Relaxed structures: Cmcm HfGe2(010) on Pm-3m Cu3Au(100)

1 cell of HfGe2(010) on 1 of Cu3Au(100), with [100] along [010]; the film is strained by −0.2% and −1.4% in the plane and +0.9% along its normal. The learned potential PET-MAD placed the film on the substrate, for up to three pairs of terminations. DFT then relaxed up to 6 Å on each side of the interface, with the rest of the substrate held and the rest of the film rigid, and the same atoms of each slab alone.

The interface (4 Au, 12 Cu, 8 Ge and 4 Hf atoms), relaxed in r2SCAN+rVV10:
28
Lattice="3.726 0 0 0 3.726 0 0 0 40.96" pbc="T T F"
Au 3.724 3.723 6.651
Cu 1.863 1.86 6.788
Cu 0.003 1.861 8.509
Cu 1.863 3.723 8.509
Cu 1.862 1.862 10.359
Au 3.725 3.725 10.37
Cu 1.863 0 12.211
Cu 0 1.863 12.211
Au 0 0 14.074
Cu 1.863 1.863 14.074
Cu 1.864 0.001 15.918
Cu 0.001 1.863 15.92
Cu 1.865 1.864 17.744
Au 0.002 0.001 17.763
Cu 1.865 0.002 19.605
Cu 0.002 1.864 19.615
Ge 1.865 1.865 21.365
Hf 0.002 0.002 21.799
Ge 1.865 0.011 23.871
Hf 0.002 1.873 24.729
Ge 0.001 0.011 26.893
Ge 1.865 1.874 26.892
Hf 1.864 0.011 29.055
Ge 0.001 1.874 29.776
Ge 0 0.011 31.652
Hf 1.864 1.874 32.059
Ge 1.863 0.022 34.363
Ge 3.724 1.881 34.355

The strained slab of Cmcm HfGe2(010) alone (8 Ge and 4 Hf atoms), relaxed in r2SCAN+rVV10:
12
Lattice="3.726 0 0 0 3.726 0 0 0 25.6" pbc="T T F"
Ge 1.864 1.875 6.285
Hf 0.001 0.012 6.495
Ge 1.864 0.015 8.559
Hf 0.001 1.878 9.389
Ge 0 0.015 11.565
Ge 1.865 1.877 11.564
Hf 1.863 0.015 13.728
Ge 0 1.878 14.448
Ge 3.725 0.014 16.325
Hf 1.863 1.877 16.731
Ge 1.862 0.025 19.035
Ge 3.723 1.884 19.027

The interface (4 Au, 12 Cu, 8 Ge and 4 Hf atoms), relaxed in r2SCAN+rVV10:
28
Lattice="3.726 0 0 0 3.726 0 0 0 40.96" pbc="T T F"
Au 3.724 3.723 6.683
Cu 1.863 1.86 6.82
Cu 0.003 1.861 8.541
Cu 1.863 3.723 8.541
Cu 1.862 1.862 10.391
Au 3.725 3.725 10.402
Cu 1.863 0 12.243
Cu 0 1.863 12.243
Au 0 0 14.106
Cu 1.863 1.863 14.106
Cu 1.862 0.002 15.95
Cu 3.725 1.863 15.951
Au 0.001 0.002 17.795
Cu 1.862 1.863 17.802
Cu 3.716 1.867 19.67
Cu 1.869 3.72 19.671
Ge 2.791 0.93 21.788
Ge 0.931 2.788 21.77
Hf 0.933 0.934 24.006
Ge 2.796 2.796 24.714
Ge 2.796 0.932 26.486
Hf 0.932 2.795 27.208
Ge 0.93 0.931 29.371
Ge 2.795 2.794 29.369
Hf 2.796 0.929 31.517
Ge 0.931 2.793 32.247
Hf 2.794 2.789 34.229
Ge 0.934 0.925 34.368

The strained slab of Cmcm HfGe2(010) alone (8 Ge and 4 Hf atoms), relaxed in r2SCAN+rVV10:
12
Lattice="3.726 0 0 0 3.726 0 0 0 25.6" pbc="T T F"
Ge 0.921 2.786 6.318
Ge 2.784 0.922 6.568
Hf 0.921 0.921 8.842
Ge 2.784 2.784 9.274
Ge 2.785 0.922 11.153
Hf 0.922 2.785 11.874
Ge 0.92 0.921 14.037
Ge 2.784 2.784 14.036
Hf 2.785 0.919 16.184
Ge 0.921 2.783 16.913
Hf 2.784 2.779 18.896
Ge 0.923 0.915 19.035

The interface (4 Au, 12 Cu, 8 Ge and 4 Hf atoms), relaxed in r2SCAN+rVV10:
28
Lattice="3.726 0 0 0 3.726 0 0 0 40.96" pbc="T T F"
Cu 3.724 1.86 6.605
Cu 1.861 3.721 6.605
Au 3.725 0 8.411
Cu 1.861 1.862 8.402
Cu 3.717 1.862 10.27
Cu 1.861 3.724 10.27
Au 0 0 12.122
Cu 1.863 1.863 12.122
Cu 1.863 0 13.985
Cu 0 1.863 13.985
Au 0 0 15.826
Cu 1.863 1.863 15.857
Cu 0.001 1.864 17.679
Cu 1.863 3.726 17.69
Au 0.001 0.001 19.545
Cu 1.864 1.864 19.52
Ge 0 1.863 21.673
Hf 1.863 0 21.891
Ge 0 0.005 23.984
Hf 1.863 1.868 24.841
Ge 1.862 0.006 26.999
Ge 0.001 1.868 26.998
Hf 0 0.006 29.162
Ge 1.862 1.869 29.882
Ge 1.862 0.005 31.758
Hf 0 1.868 32.164
Ge 3.725 0.016 34.469
Ge 1.859 1.875 34.461
